Relaxed structures: amorphous Ge45Sb17Se28Te10

A learned potential made each cell by melting and quenching, and DFT then relaxed it at 0 K.

A cell of the glass, with its volume free (Ge44Sb16Se27Te10), relaxed in r2SCAN+rVV10:
97
Lattice="13.8551 0 0 0 13.8551 0 0 0 13.8551" pbc="T T T"
Se 2.897 11.276 0.121
Se 8.13 2.304 0.293
Ge 5.846 5.137 0.307
Sb 6.763 12.798 0.307
Se 11.205 11.788 0.395
Ge 3.47 5.962 0.671
Sb 5.935 10.017 0.732
Ge 1.741 9.332 0.823
Ge 10.569 8.72 0.996
Ge 5.856 2.714 1.098
Te 0.496 0.275 1.19
Ge 0.113 4.154 1.184
Se 2.463 3.859 1.293
Se 13.512 6.454 1.28
Ge 10.266 1.825 1.354
Ge 9.21 12.266 1.703
Te 7.471 6.261 2.036
Ge 11.141 6.432 2.005
Se 13.552 9.871 2.097
Se 3.179 7.901 2.181
Sb 3.306 13.496 2.176
Ge 10.821 3.948 2.549
Se 10.387 0.201 3.191
Se 13.054 3.267 3.205
Ge 13.633 12.266 3.19
Sb 6.091 13.017 3.18
Te 9.129 10.155 3.358
Ge 6.445 10.335 3.409
Ge 5.84 2.681 3.647
Se 2.192 11.684 3.928
Te 3.339 1.823 4.155
Ge 13.637 8.569 4.207
Ge 5.175 5.05 4.381
Sb 5.684 7.861 4.454
Te 9.193 3.993 4.602
Sb 2.368 4.858 4.577
Te 11.55 7.033 4.602
Ge 1.862 7.511 5.164
Ge 6.941 0.919 5.267
Sb 9.635 1.342 5.494
Se 12.973 10.468 5.592
Se 0.383 0.24 5.804
Ge 2.721 13.202 5.919
Sb 3.673 9.334 5.964
Ge 10.496 9.834 5.998
Se 7.568 7.774 6.266
Sb 6.512 11.994 6.44
Ge 5.503 4.589 6.83
Se 13.092 3.605 7.049
Se 10.488 12.337 6.966
Ge 3.088 4.509 7.14
Te 0.212 7.102 7.341
Sb 6.716 2.367 7.582
Ge 0.498 1.664 7.657
Ge 6.241 6.665 7.977
Ge 13.362 9.653 8.093
Se 2.397 11.774 8.091
Ge 4.186 8.085 8.271
Ge 4.657 12.522 8.283
Ge 2.709 2.449 8.376
Ge 12.665 12.374 8.406
Sb 8.451 12.972 8.522
Ge 2.406 6.369 8.567
Te 10.857 8.52 8.604
Ge 4.712 1.083 8.734
Se 9.822 3.38 8.809
Ge 12.117 3.249 9.218
Sb 7.565 10.338 9.359
Se 12.993 0.974 9.557
Te 8.02 6.765 9.884
Ge 3.81 9.572 10.258
Se 5.493 11.671 10.541
Se 2.725 3.23 10.692
Ge 1.618 5.337 10.655
Te 1.196 9.998 10.715
Se 11.758 11.966 10.654
Se 6.63 3.488 10.813
Ge 10.992 9.732 10.942
Ge 9.025 2.967 11.102
Ge 13.095 4.668 11.104
Sb 5.852 0.981 11.197
Se 2.045 13.525 11.29
Se 11.268 6.195 11.426
Sb 8.837 0.25 11.511
Se 8.75 10.252 11.737
Se 4.456 7.881 11.895
Ge 7.557 5.84 12.374
Ge 2.457 6.722 12.448
Ge 11.959 8.177 12.716
Ge 0.646 8.355 12.661
Ge 2.143 1.487 12.861
Ge 0.738 12.207 12.897
Se 13.134 3.107 12.963
Ge 9.695 4.571 13.043
Sb 11.309 0.322 13.151
Ge 4.631 0.896 13.63
Sb 8.09 8.201 13.816

A cell of the glass, with its volume free (Ge46Sb18Se29Te10), relaxed in r2SCAN+rVV10:
103
Lattice="14.2432 0 0 0 14.2432 0 0 0 14.2432" pbc="T T T"
Ge 12.496 0.072 0.07
Ge 1.053 9.052 0.151
Se 3.464 9.01 0.318
Ge 3.124 13.308 0.39
Ge 9.362 8.903 0.462
Ge 0.072 1.65 0.713
Se 3.392 4.51 0.712
Te 8.993 4.918 0.677
Sb 10.1 1.004 0.842
Se 9.95 11.233 0.911
Ge 11.414 6.089 1.164
Ge 13.71 12.459 1.269
Ge 3.872 11.128 1.353
Sb 0.171 4.137 1.791
Sb 6.999 13.55 1.787
Se 6.199 11.051 1.866
Ge 1.321 14.065 1.855
Ge 3.971 2.663 2.243
Ge 6.106 6.069 2.263
Te 13.903 8.583 2.371
Ge 10.147 7.824 2.567
Ge 12.65 10.867 2.991
Te 11.864 4.119 3.155
Se 5.809 3.867 3.514
Ge 8.215 6.712 3.567
Se 2.524 6.777 3.689
Se 13.111 0.816 3.788
Te 2.716 11.005 3.774
Sb 9.928 13.267 3.82
Te 1.755 3.321 4.019
Ge 4.841 7.214 4.135
Sb 1.368 0.491 4.419
Ge 10.881 9.478 4.373
Ge 4.865 9.715 4.624
Se 8.977 4.758 4.801
Ge 1.484 8.657 4.777
Ge 8.902 11.102 5.041
Se 13.848 11.594 5.049
Se 5.571 13.631 5.003
Ge 12.244 13.334 5.197
Se 9.303 1 5.329
Sb 13.18 5.454 5.385
Se 7.799 8.199 5.462
Ge 6.419 11.45 5.514
Ge 4.635 2.793 5.569
Sb 6.073 6.503 6.511
Te 13.23 2.831 6.592
Sb 10.551 5.695 6.624
Se 3.45 8.801 6.589
Se 6.697 2.859 7.035
Ge 6.708 0.283 7.127
Se 3.531 4.411 7.158
Sb 13.839 8.943 7.217
Ge 10.304 8.311 7.305
Se 9.721 11.607 7.331
Se 12.378 14.032 7.461
Ge 9.896 0.137 7.613
Se 0.665 6.553 7.722
Ge 6.023 10.939 7.911
Se 1.882 12.191 7.947
Sb 10.37 3.087 8.053
Se 4.344 0.444 8.176
Ge 1.923 9.839 8.171
Ge 6.231 8.48 8.365
Ge 5.082 3.607 8.805
Ge 4.111 12.358 8.788
Sb 0.186 2.955 9.141
Ge 8.587 8.15 9.179
Sb 7.888 12.249 9.248
Ge 11.48 7.335 9.461
Se 8.572 4.428 9.572
Sb 13.618 5.66 9.845
Ge 11.959 2.592 10.182
Te 13.065 9.407 10.151
Ge 4.575 1.628 10.416
Ge 5.211 5.574 10.486
Ge 5.2 8.088 10.538
Sb 2.805 9.237 10.707
Se 10.915 0.514 10.766
Se 7.011 1.135 10.792
Sb 9.117 10.177 10.787
Sb 0.805 0.098 10.989
Ge 3.795 11.679 11.133
Se 2.978 4.861 11.161
Sb 9.638 6.595 11.31
Ge 1.388 6.858 11.251
Ge 7.95 3.166 11.526
Ge 6.808 9.46 11.933
Ge 12.653 13.555 11.953
Ge 12.124 11.018 12.277
Se 5.89 11.702 12.255
Te 11.951 4.083 12.351
Se 6.413 4.818 12.46
Ge 2.005 12.555 12.572
Te 1.242 2.293 12.694
Ge 3.995 3.244 12.962
Se 10.983 8.211 13.093
Ge 9.733 3.024 13.304
Se 0.509 6.9 13.491
Ge 0.14 11.149 13.466
Sb 8.718 13.062 13.722
Se 7.143 8.319 14.012
Te 5.199 0.581 14.185

A cell of the glass, with its volume free (Ge44Sb16Se27Te10), relaxed in r2SCAN+rVV10:
97
Lattice="13.9372 0 0 0 13.9372 0 0 0 13.9372" pbc="T T T"
Ge 13.669 8.419 0.089
Ge 2.045 11.435 0.126
Se 2.503 9.06 0.243
Ge 2.381 1.09 0.299
Sb 13.693 3.911 0.42
Se 11.561 2.33 0.621
Se 12.066 10.776 0.571
Te 8.538 9.001 0.683
Ge 5.885 9.647 0.668
Ge 9.616 3.61 0.992
Sb 4.039 12.982 1.033
Ge 13.853 12.462 1.063
Te 5.373 6.845 1.223
Ge 3.475 4.435 1.811
Se 7.635 12.269 1.835
Se 10.312 5.594 2.228
Te 1.54 2.419 2.415
Sb 13.326 6.097 2.403
Se 2.097 6.352 2.664
Ge 8.133 2.638 2.769
Ge 13.008 0.128 3.02
Ge 11.908 10.563 3.008
Ge 7.331 0.328 3.174
Ge 8.249 8.953 3.264
Te 4.798 0.975 3.591
Ge 5.946 3.678 3.574
Sb 7.04 6.429 3.594
Se 0.252 10.003 3.553
Se 10.658 8.652 3.771
Se 11.178 12.575 3.883
Se 9.99 2.304 4.249
Sb 4.56 9.758 4.193
Ge 10.713 4.57 4.38
Sb 13.322 4.266 4.626
Ge 7.091 10.712 4.739
Ge 2.879 6.073 4.944
Te 1.013 13.737 4.889
Ge 5.012 7.311 5.093
Ge 0.824 11.283 5.584
Se 7.88 13.907 5.663
Ge 6.432 3.362 6.05
Sb 1.263 7.836 6.011
Ge 5.603 0.893 6.189
Sb 2.818 3.71 6.286
Ge 3.231 10.863 6.254
Sb 9.349 5.656 6.393
Se 7.982 9.09 6.46
Ge 12.297 1.965 6.554
Ge 13.456 5.98 6.662
Ge 8.336 2.162 7.044
Sb 11.036 9.969 6.993
Ge 11.353 7.22 7.288
Se 11.184 13.858 7.429
Ge 10.447 3.42 7.523
Ge 5.09 6.897 7.529
Te 4.441 12.876 7.495
Ge 5.04 4.417 7.759
Sb 13.721 10.427 7.921
Ge 0.965 4.459 8.087
Ge 2.774 7.569 8.148
Sb 6.433 9.043 8.514
Ge 13.642 2.384 8.604
Se 3.117 9.91 8.589
Ge 13 12.886 8.63
Se 0.944 0.359 8.972
Te 6.977 1.16 9.086
Ge 10.354 10.457 9.597
Ge 11.311 6.669 9.68
Ge 10.737 4.246 9.821
Sb 7.922 6.905 9.754
Se 8.322 11.868 9.761
Ge 5.605 3.435 10.081
Sb 2.035 5.856 10.105
Ge 9.645 0.168 10.397
Se 3.307 2.468 10.48
Ge 13.513 6.746 10.807
Te 12.535 2.746 10.946
Te 11.865 12.217 10.95
Se 8.736 3.683 11.01
Ge 4.698 11.912 10.959
Se 5.648 6.424 11.19
Sb 9.949 8.353 11.298
Se 13.809 9.078 11.487
Ge 2.454 9.102 11.603
Se 2.258 11.66 11.604
Se 5.765 9.851 12.034
Ge 8.103 10.708 12.044
Ge 3.494 2.846 12.79
Se 5.318 13.606 12.77
Se 9.06 0.609 12.851
Te 0.199 0.31 13.004
Sb 9.095 5.341 12.964
Se 12.624 6.158 12.973
Ge 6.452 5.371 13.209
Se 2.634 4.981 13.439
Ge 7.653 12.794 13.388
Se 5.819 3.056 13.486

A cell of the glass, with its volume free (Ge46Sb18Se29Te10), relaxed in r2SCAN+rVV10:
103
Lattice="14.2794 0 0 0 14.2794 0 0 0 14.2794" pbc="T T T"
Se 11.661 1.492 0.088
Ge 5.928 3.839 0.061
Te 7.639 1.752 0.161
Ge 2.627 8.808 0.456
Sb 1.994 4.035 0.872
Te 10.751 7.152 0.922
Ge 9.53 4.63 1.019
Se 6.577 8.826 1.02
Ge 10.353 13.757 1.031
Te 1.39 1.256 1.18
Ge 13.692 4.544 1.217
Ge 13.38 6.962 1.168
Ge 6.205 6.391 1.57
Te 5.577 12.608 1.621
Ge 11.629 3.223 1.886
Sb 12.157 10.591 2.341
Se 12.471 13.196 2.384
Te 4.79 2.395 2.457
Se 9.565 10.755 2.497
Ge 5.404 10.189 2.59
Te 1.39 11.416 2.586
Se 2.52 7.452 2.736
Se 9.365 0.676 3.01
Se 8.302 5.207 3.113
Ge 6.782 14.199 3.443
Ge 3.125 9.649 3.51
Sb 13.952 7.704 3.744
Ge 1.044 1.407 3.758
Sb 0.212 4.814 3.835
Ge 6.455 3.86 3.909
Ge 1.407 13.26 4.497
Ge 11.115 13.981 4.527
Sb 12.911 2.487 4.619
Sb 5.415 6.248 4.635
Se 11.429 7.4 4.636
Se 6.507 9.92 4.701
Ge 9.741 11.773 4.684
Ge 7.319 12.198 4.948
Sb 3.22 2.476 5.045
Se 3.595 13.39 5.481
Sb 2.814 5.385 5.578
Sb 6.522 2.027 5.866
Sb 3.552 9.214 6.147
Se 13.903 12.964 6.081
Se 10.307 4.622 6.581
Te 9.139 1.221 6.732
Ge 11.854 6.436 6.746
Ge 10.116 10.117 6.731
Se 6.83 6.312 6.814
Te 0.829 9.16 7.148
Ge 4.088 11.667 7.112
Se 1.315 1.844 7.218
Ge 13.475 3.099 7.237
Ge 6.518 12.337 7.256
Se 14.001 5.511 7.385
Ge 6.151 4.112 7.542
Ge 0.43 11.656 7.905
Se 11.089 12.191 7.883
Ge 3.809 4.707 7.973
Ge 11.083 8.226 8.292
Te 7.886 10.271 8.341
Ge 7.763 14.144 8.534
Se 4.563 1.028 8.744
Ge 9.588 4.687 8.839
Ge 2.821 2.667 8.912
Ge 12.135 1.787 8.99
Ge 2.559 11.932 9.07
Se 9.291 7.021 9.44
Ge 7.459 3.72 9.532
Sb 4.74 8.809 9.482
Ge 12.843 11.605 9.522
Ge 9.194 12.343 9.459
Ge 4.104 6.25 9.828
Ge 12.483 9.247 10.086
Se 11.325 3.87 10.241
Ge 3.776 13.659 10.345
Se 13.874 1.058 10.635
Ge 2.592 9.965 10.626
Sb 7.119 1.336 10.728
Se 5.92 12.579 10.749
Ge 12.73 5.926 10.922
Ge 1.677 2.206 11.04
Sb 6.259 5.476 11.176
Sb 0.564 8.164 11.216
Se 9.702 0.9 11.253
Se 6.433 8.795 11.444
Ge 12.34 13.225 11.417
Ge 2.449 6.221 11.631
Se 4.829 3.521 12.113
Sb 10.79 9.574 12.139
Sb 9.685 12.435 12.073
Se 2.895 0.517 12.227
Sb 10.398 6.72 12.312
Ge 1.463 4.148 12.504
Se 13.372 4.361 12.699
Sb 6.024 10.934 12.867
Te 3.179 11.142 12.909
Se 13.849 12.237 13.062
Ge 9.798 2.693 13.159
Se 3.713 6.947 13.525
Se 7.736 5.761 13.881
Ge 0.226 8.559 13.884
Ge 12.744 10.291 13.913

A cell of the glass, with its volume free (Ge44Sb16Se27Te10), relaxed in r2SCAN+rVV10:
97
Lattice="13.8727 0 0 0 13.8727 0 0 0 13.8727" pbc="T T T"
Se 8.754 5.823 0.343
Sb 11.538 1.804 0.428
Sb 4.341 6.247 0.39
Se 0.331 1.427 0.572
Se 7.784 12.102 0.571
Sb 1.624 7.241 0.659
Se 11.944 7.824 0.821
Ge 8.155 8.185 0.932
Se 13.617 11.455 1.042
Sb 10.2 11.455 1.176
Ge 5.876 0.725 1.379
Se 6.152 3.261 1.367
Ge 5.821 8.097 1.648
Ge 4.553 10.225 1.616
Se 3.395 0.606 1.706
Ge 8.779 3.522 1.701
Te 11.89 4.117 2.016
Sb 2.164 9.429 2.465
Sb 11.22 13.723 2.661
Se 8.677 0.624 2.892
Ge 3.767 5.553 2.93
Sb 9.644 9.21 2.942
Te 1.634 4.005 3.069
Sb 5.532 11.997 3.415
Ge 3.383 2.089 3.561
Ge 5.289 3.661 3.631
Se 8.739 4.835 3.831
Se 13.113 7.134 4.077
Ge 7.433 10.194 4.208
Sb 6.351 7.707 4.264
Sb 3.45 7.75 4.475
Ge 11.402 2.695 4.62
Se 13.849 10.917 4.621
Se 13.26 1.2 5.118
Ge 7.361 3.317 5.064
Ge 10.877 6.254 5.068
Ge 12.138 9.275 5.329
Sb 8.976 1.193 5.453
Te 4.062 10.936 5.692
Se 10.61 11.978 5.68
Te 3.101 0.868 5.835
Ge 0.926 7.24 5.873
Se 11.816 4.383 6.334
Se 3.882 4.62 6.282
Ge 8.386 11.189 6.327
Ge 1.488 11.001 6.404
Ge 0.98 2.277 6.512
Ge 1.353 4.767 6.472
Sb 6.939 13.408 6.864
Se 7.359 4.31 7.25
Ge 5.6 6.296 7.306
Se 9.736 7.543 7.467
Te 13.117 8.465 7.841
Ge 11.578 12.659 7.832
Te 0.378 12.828 8.127
Sb 5.112 2.784 8.16
Se 3.116 7.642 8.222
Ge 8.911 9.696 8.269
Te 10.638 1.247 8.364
Ge 1.635 9.493 8.388
Ge 0.786 2.243 9.021
Se 0.826 4.768 8.96
Ge 8.318 0.198 9.073
Te 5.025 12.043 9.155
Se 3.021 1.332 9.468
Te 6.713 8.955 9.463
Sb 10.117 6.178 9.675
Sb 10.926 10.815 9.672
Te 5.106 5.102 9.822
Ge 2.436 11.207 10.093
Ge 6.893 1.901 10.217
Ge 2.532 6.173 10.2
Ge 12.946 1.105 10.614
Ge 9.062 12.388 10.702
Ge 7.968 7.171 10.98
Se 12.002 7.386 11.031
Se 8.576 3.376 11.256
Se 3.66 9.255 11.591
Se 0.318 10.384 11.563
Se 12.568 3.274 11.727
Ge 5.441 12.146 11.725
Ge 3.054 1.449 11.935
Ge 1.433 8.101 11.912
Se 10.27 0.108 12.042
Ge 7.63 11.088 12.228
Ge 0.865 0.302 12.342
Ge 6.925 5.185 12.292
Sb 5.697 0.821 12.451
Se 2.723 3.733 12.464
Ge 8.741 8.875 12.549
Ge 11.213 9.007 12.706
Ge 12.099 11.4 12.852
Ge 8.601 1.585 13.106
Ge 3.781 11.047 13.243
Ge 1.365 11.86 13.202
Ge 0.471 3.859 13.515
Ge 11.338 5.705 13.601

A cell of the glass, with its volume free (Ge46Sb18Se29Te10), relaxed in r2SCAN+rVV10:
103
Lattice="14.2695 0 0 0 14.2695 0 0 0 14.2695" pbc="T T T"
Ge 9.54 10.842 0.293
Se 9.317 13.24 0.305
Sb 0.799 2.298 0.428
Ge 12.705 4.619 0.387
Ge 5.907 5.63 0.357
Se 10.488 5.853 0.787
Se 13.932 6.617 1.146
Sb 3.654 7.138 1.125
Ge 7.456 9.884 1.2
Se 11.496 9.94 1.279
Sb 5.064 11.193 1.349
Ge 12.196 13.861 1.368
Te 5.038 3.232 1.603
Ge 1.563 12.501 1.655
Se 0.222 0.277 2.202
Ge 1.592 5.802 2.276
Ge 3.791 13.577 2.427
Se 8.628 1.655 2.517
Ge 2.458 3.441 2.552
Ge 12.351 11.706 2.623
Ge 11.017 1.395 2.704
Ge 12.224 3.574 2.699
Ge 6.628 5.178 2.781
Sb 3.701 9.296 2.939
Se 0.317 10.891 2.945
Te 8.054 8.278 3.166
Se 8.446 12.246 3.735
Ge 8.327 3.632 3.854
Se 13.967 2.988 4.306
Te 10.566 4.915 4.371
Se 1.32 6.922 4.441
Ge 5.843 8.719 4.514
Sb 6.132 13.212 4.51
Ge 3.21 4.185 4.777
Se 11.777 8.779 4.812
Se 11.309 0.432 4.875
Sb 5.206 6.022 4.911
Ge 11.621 11.181 4.932
Ge 13.834 0.482 5.084
Te 2.865 13.441 5.077
Se 4.54 2.208 5.273
Sb 2.608 10.717 5.707
Ge 5.374 10.869 5.878
Ge 9.347 11.715 5.856
Ge 1.247 5.034 6.023
Ge 7.707 2.932 6.203
Ge 11.875 2.957 6.18
Se 13.597 11.705 6.281
Ge 7.127 0.471 6.533
Ge 10.222 8.106 6.775
Ge 13.486 8.951 6.81
Se 8.39 9.829 6.873
Ge 6.154 4.706 7.053
Se 3.926 7.785 7.312
Te 12.939 5.367 7.401
Se 9.011 13.545 7.408
Sb 3.364 1.723 7.59
Te 13.315 1.027 7.89
Te 9.67 2.979 8.044
Ge 2.493 5.978 7.967
Se 7.411 6.456 8.117
Sb 12.11 12.703 8.207
Ge 5.013 11.156 8.385
Ge 5.707 0.752 8.54
Ge 4.134 4.131 8.458
Se 11.719 9.174 8.454
Te 2.404 11.223 8.502
Sb 10.427 5.624 8.895
Ge 5.397 7.311 9.186
Sb 0.071 4.378 9.765
Sb 0.947 7.116 9.807
Se 5.628 13.006 9.792
Se 5.945 9.531 9.913
Se 13.572 11.938 10.216
Sb 7.082 2.243 10.395
Sb 1.404 0.933 10.477
Ge 4.954 3.813 10.75
Se 10.481 0.074 10.79
Se 8.157 11.552 11.139
Sb 11.883 4.785 11.241
Ge 5.299 6.164 11.485
Ge 2.822 6.575 11.64
Se 10.778 8.391 11.614
Ge 11.781 12.366 11.736
Ge 3.053 2.682 11.836
Ge 11.656 2.202 11.93
Se 8.74 5.256 11.925
Sb 2.786 13.157 12.055
Ge 10.074 10.56 12.184
Ge 8.631 13.581 12.275
Se 6.763 0.732 12.527
Ge 13.886 1.276 12.465
Se 1.729 4.545 12.676
Sb 4.631 10.423 12.799
Ge 2.774 8.506 13.245
Te 0.375 9.524 13.237
Ge 9.33 7.235 13.273
Te 6.756 8.478 13.353
Ge 13.149 13.415 13.413
Ge 0.911 12.051 13.582
Se 10.313 2.175 13.855
Sb 3.342 1.01 13.984
Ge 8.758 4.137 14.167
